Relaxed point defects in CdGeAg2Se4 (I-42m)

Each is one defect in a periodic cell, named by the atoms that it adds and removes. Nearby atoms may have rearranged, and its site needn't be the most stable one. Unless it was free, the lattice is the bulk crystal's, which may come from another functional.

One Ge vacancy (Ag16Cd8Ge7Se32, net moment 2 μB), relaxed in r2SCAN+rVV10:
63
Lattice="-11.7114 0 0 0 -11.7114 0 17.5671 17.5671 12.1256" pbc="T T T"
Ge -8.789 -8.785 0.026
Ge -2.912 -2.887 0.073
Cd -5.807 -0.025 0.079
Cd -0.043 -0.05 0.206
Se -1.537 -7.459 1.385
Se -7.442 -7.379 1.401
Se -4.292 -4.344 1.377
Se 1.62 -4.307 1.418
Se -7.38 -1.706 1.434
Se -4.16 1.572 1.53
Se 1.554 1.678 1.538
Se -1.698 -1.568 1.655
Ag 3.147 0.058 2.937
Ag -3.007 -5.987 3.023
Ag -5.906 2.925 2.974
Ag 2.742 -6.066 3.119
Ag -5.736 -3.016 3.129
Ag 0.21 -2.84 3.081
Ag -0.498 2.671 3.256
Ag -2.627 0.663 3.457
Se -4.497 -1.118 4.448
Se -1.362 -4.534 4.488
Se 1.479 -1.179 4.501
Se 4.486 -4.632 4.552
Se 4.486 1.442 4.716
Se 1.121 4.334 4.689
Se -4.505 4.388 4.721
Se -1.04 1.154 5.394
Cd 2.826 -2.929 5.815
Cd -2.949 -2.812 5.858
Ge 5.832 0 6.063
Ge -0.159 5.856 6.063
Ge 5.866 5.856 6.063
Cd 8.762 2.812 6.267
Cd 2.826 2.929 6.311
Se -1.04 -1.154 6.731
Se 7.206 7.323 7.404
Se 1.121 7.378 7.437
Se 4.486 10.269 7.41
Se 1.479 1.179 7.625
Se 10.35 4.534 7.638
Se 4.486 4.632 7.573
Se 7.214 1.118 7.677
Ag 9.084 11.048 8.668
Ag 11.213 9.041 8.87
Ag 11.921 2.84 9.045
Ag 5.976 3.016 8.997
Ag 2.742 6.066 9.006
Ag 8.705 5.987 9.103
Ag 5.806 8.786 9.151
Ag 3.147 11.654 9.188
Se 10.014 13.279 10.471
Se 13.265 10.034 10.588
Se 7.551 10.14 10.595
Se 7.419 4.344 10.748
Se 13.332 4.307 10.707
Se 4.269 7.379 10.724
Se 10.175 7.459 10.74
Se 4.332 13.417 10.691
Cd 11.669 11.762 11.92
Cd 5.905 11.736 12.047
Ge 14.634 8.785 12.1
Ge 8.8 14.599 12.053
